Relaxed surfaces of LiZrSe2 (P63/mmc)

Miller indices refer to the conventional cell with roughly a = 3.7 Å, c = 13.6 Å. A slab's termination, or an adsorbate's site, needn't be the most stable one. Unless it was free, the lattice is the bulk crystal's, which may come from another functional.

A (0001) slab (8 Li, 16 Se and 8 Zr atoms), relaxed in r2SCAN:
32
Lattice="3.6965 0 0 0 12.7937 0 0 0 28.6473" pbc="T T F"
Li 0 0.008 7.968
Li 0 6.405 7.968
Se 0 2.133 9.185
Se 1.848 5.327 9.195
Se 0 8.53 9.185
Se 1.848 11.723 9.195
Zr 1.848 3.163 10.89
Zr 1.848 9.559 10.89
Zr 0 0.035 10.954
Zr 0 6.431 10.954
Se 1.848 5.319 12.622
Se 1.848 11.716 12.622
Se 0 2.143 12.651
Se 0 8.54 12.651
Li 1.848 3.213 14.325
Li 0 6.383 14.323
Li 1.848 9.609 14.325
Li 0 12.78 14.323
Se 1.848 1.056 15.996
Se 0 4.276 16.026
Se 1.848 7.452 15.996
Se 0 10.673 16.026
Zr 1.848 3.164 17.694
Zr 1.848 9.561 17.694
Zr 0 0.036 17.757
Zr 0 6.433 17.757
Se 1.848 1.066 19.462
Se 0 4.269 19.453
Se 1.848 7.463 19.462
Se 0 10.665 19.453
Li 1.848 3.191 20.68
Li 1.848 9.588 20.68

A (0001) slab (8 Li, 16 Se and 8 Zr atoms), relaxed in r2SCAN with the first 16 atoms held:
32
Lattice="3.6965 0 0 0 12.7937 0 0 0 26.9601" pbc="T T F"
Zr 0 0.012 10.913
Zr 1.848 3.191 10.913
Zr 0 6.409 10.913
Zr 1.848 9.588 10.913
Se 0 2.132 12.64
Se 1.848 5.332 12.625
Se 0 8.528 12.64
Se 1.848 11.729 12.625
Li 1.848 3.204 14.32
Li 0 6.391 14.327
Li 1.848 9.601 14.32
Li 0 12.788 14.327
Se 1.848 1.067 16.008
Se 0 4.263 16.023
Se 1.848 7.464 16.008
Se 0 10.66 16.023
Li 1.848 3.21 7.878
Li 0 6.388 7.874
Li 1.848 9.606 7.878
Li 0 12.784 7.874
Se 0 2.133 9.128
Se 1.848 5.337 9.137
Se 0 8.529 9.128
Se 1.848 11.733 9.137
Zr 0 0.057 17.795
Zr 1.848 3.144 17.783
Zr 0 6.454 17.795
Zr 1.848 9.541 17.783
Se 1.848 1.048 19.434
Se 0 4.301 19.381
Se 1.848 7.445 19.434
Se 0 10.698 19.381

A (11-28) slab (40 Li, 80 Se and 40 Zr atoms), relaxed in r2SCAN:
160
Lattice="12.7937 0 0 0 20.1172 0 0 0 26.3103" pbc="T T F"
Se 2.164 1.484 7.371
Se 8.561 1.484 7.371
Se 2.296 6.229 7.398
Se 8.693 6.229 7.398
Se 4.24 11.537 7.374
Se 10.637 11.537 7.374
Se 4.111 16.287 7.396
Se 10.508 16.287 7.396
Li 3.091 8.639 7.696
Li 9.488 8.639 7.696
Li 3.315 18.691 7.689
Li 9.712 18.691 7.689
Zr 3.114 3.904 7.913
Zr 9.511 3.904 7.913
Zr 3.294 13.958 7.907
Zr 9.69 13.958 7.907
Se 5.534 4.559 8.339
Se 11.931 4.559 8.339
Se 0.869 14.612 8.333
Se 7.266 14.612 8.333
Se 1.077 9.85 8.689
Se 7.474 9.85 8.689
Se 5.316 19.913 8.695
Se 11.712 19.913 8.695
Li 0.222 7.107 8.753
Li 6.619 7.107 8.753
Li 6.179 17.16 8.755
Li 12.576 17.16 8.755
Zr 0.066 2.139 8.975
Zr 6.463 2.139 8.975
Zr 6.339 12.199 8.975
Zr 12.736 12.199 8.975
Se 2.109 18.55 9.949
Se 8.506 18.55 9.949
Zr 3.129 0.984 9.996
Zr 9.525 0.984 9.996
Li 3.118 6.189 10.024
Li 9.514 6.189 10.024
Se 4.29 8.496 9.964
Se 10.686 8.496 9.964
Zr 3.26 11.047 9.994
Zr 9.657 11.047 9.994
Li 3.294 16.246 10.022
Li 9.691 16.246 10.022
Se 2.11 3.552 10.241
Se 8.507 3.552 10.241
Se 4.29 13.606 10.236
Se 10.687 13.606 10.236
Zr 6.368 9.681 11.246
Zr 12.765 9.681 11.246
Zr 0.047 19.75 11.232
Zr 6.444 19.75 11.232
Se 5.29 2.114 11.345
Se 11.687 2.114 11.345
Li 6.292 4.654 11.326
Li 12.689 4.654 11.326
Se 1.028 7.139 11.262
Se 7.425 7.139 11.262
Se 1.103 12.18 11.35
Se 7.5 12.18 11.35
Li 0.096 14.708 11.327
Li 6.492 14.708 11.327
Se 5.375 17.2 11.264
Se 11.772 17.2 11.264
Se 2.154 0.75 12.539
Se 8.551 0.75 12.539
Se 4.242 5.793 12.523
Se 10.639 5.793 12.523
Zr 3.179 8.303 12.509
Zr 9.576 8.303 12.509
Se 4.243 10.801 12.535
Se 10.64 10.801 12.535
Se 2.153 15.846 12.514
Se 8.55 15.846 12.514
Zr 3.216 18.361 12.505
Zr 9.613 18.361 12.505
Li 3.2 3.274 12.614
Li 9.597 3.274 12.614
Li 3.206 13.328 12.615
Li 9.603 13.328 12.615
Li 6.395 1.899 13.696
Li 12.792 1.899 13.696
Li 6.389 11.963 13.696
Li 12.786 11.963 13.696
Se 1.045 4.423 13.772
Se 7.442 4.423 13.772
Zr 6.379 6.931 13.805
Zr 12.776 6.931 13.805
Se 1.045 9.445 13.796
Se 7.442 9.445 13.796
Se 5.352 14.49 13.775
Se 11.749 14.49 13.775
Zr 0.019 16.988 13.801
Zr 6.416 16.988 13.801
Se 5.353 19.498 13.788
Se 11.75 19.498 13.788
Li 3.303 0.52 14.984
Li 9.7 0.52 14.984
Se 4.305 3.06 14.966
Se 10.702 3.06 14.966
Se 4.221 8.091 15.046
Se 10.617 8.091 15.046
Li 3.103 10.584 14.984
Li 9.5 10.584 14.984
Se 2.095 13.111 14.961
Se 8.492 13.111 14.961
Se 2.171 18.153 15.049
Se 8.568 18.153 15.049
Zr 3.152 5.541 15.078
Zr 9.548 5.541 15.078
Zr 3.227 15.61 15.065
Zr 9.624 15.61 15.065
Se 1.089 1.622 16.07
Se 7.485 1.622 16.07
Se 5.305 11.686 16.074
Se 11.702 11.686 16.074
Zr 0.07 4.19 16.314
Zr 6.467 4.19 16.314
Li 6.301 9.045 16.288
Li 12.698 9.045 16.288
Zr 6.335 14.244 16.316
Zr 12.732 14.244 16.316
Se 5.306 16.795 16.346
Se 11.703 16.795 16.346
Li 0.081 19.102 16.286
Li 6.478 19.102 16.286
Se 1.089 6.741 16.361
Se 7.486 6.741 16.361
Zr 3.132 3.035 17.335
Zr 9.529 3.035 17.335
Zr 3.256 13.092 17.336
Zr 9.653 13.092 17.336
Se 4.28 5.379 17.615
Se 10.676 5.379 17.615
Li 3.416 8.131 17.555
Li 9.813 8.131 17.555
Se 2.122 15.442 17.622
Se 8.518 15.442 17.622
Li 2.976 18.184 17.557
Li 9.373 18.184 17.557
Se 4.061 0.614 17.971
Se 10.458 0.614 17.971
Se 2.329 10.679 17.978
Se 8.726 10.679 17.978
Zr 0.085 1.27 18.397
Zr 6.481 1.27 18.397
Zr 6.302 11.333 18.403
Zr 12.698 11.333 18.403
Li 6.28 6.6 18.621
Li 12.677 6.6 18.621
Li 0.107 16.652 18.614
Li 6.504 16.652 18.614
Se 1.034 3.69 18.939
Se 7.431 3.69 18.939
Se 5.484 9.004 18.914
Se 11.881 9.004 18.914
Se 5.355 13.755 18.937
Se 11.752 13.755 18.937
Se 0.902 19.062 18.912
Se 7.299 19.062 18.912

A (10-14) slab (16 Li, 32 Se and 16 Zr atoms, net moment 0.1 μB), relaxed in r2SCAN:
64
Lattice="3.6965 0 0 0 18.7016 0 0 0 32.1358" pbc="T T F"
Se 0 13.129 7.394
Se 1.848 17.291 7.463
Li 1.848 11.345 7.915
Se 1.848 4.372 7.981
Li 1.848 1.74 8.134
Se 0 8.89 8.158
Zr 0 15.489 8.212
Zr 0 6.281 8.291
Se 0 1.053 9.758
Li 0 12.961 10.125
Se 1.848 15.029 10.107
Li 0 3.751 10.194
Zr 1.848 8.409 10.177
Zr 1.848 17.767 10.242
Se 1.848 11.136 10.569
Se 0 6.433 10.826
Se 1.848 3.293 12.123
Se 0 17.319 12.2
Zr 0 1.315 12.544
Zr 0 10.649 12.547
Li 1.848 6.023 12.691
Li 1.848 15.341 12.691
Se 1.848 8.691 12.947
Se 0 13.352 12.943
Se 1.848 0.778 14.499
Se 0 5.464 14.518
Zr 1.848 3.474 14.867
Li 0 8.174 14.897
Zr 1.848 12.817 14.889
Li 0 17.514 14.915
Se 0 10.837 15.29
Se 1.848 15.539 15.313
Se 0 2.956 16.823
Se 1.848 7.658 16.846
Li 1.848 0.981 17.221
Zr 0 5.678 17.247
Li 1.848 10.32 17.238
Zr 0 15.021 17.268
Se 1.848 13.031 17.618
Se 0 17.717 17.637
Se 1.848 5.142 19.193
Se 0 9.804 19.189
Li 0 3.154 19.445
Li 0 12.472 19.445
Zr 1.848 7.846 19.589
Zr 1.848 17.18 19.592
Se 1.848 1.175 19.936
Se 0 15.201 20.013
Se 1.848 12.062 21.31
Se 0 7.359 21.566
Zr 0 0.727 21.894
Li 1.848 14.744 21.942
Se 0 3.466 22.029
Li 1.848 5.534 22.011
Zr 0 10.086 21.958
Se 1.848 17.441 22.378
Zr 1.848 12.214 23.845
Zr 1.848 3.006 23.924
Se 1.848 9.605 23.978
Li 0 16.755 24.001
Li 0 7.15 24.221
Se 0 14.122 24.155
Se 0 1.204 24.672
Se 1.848 5.366 24.741
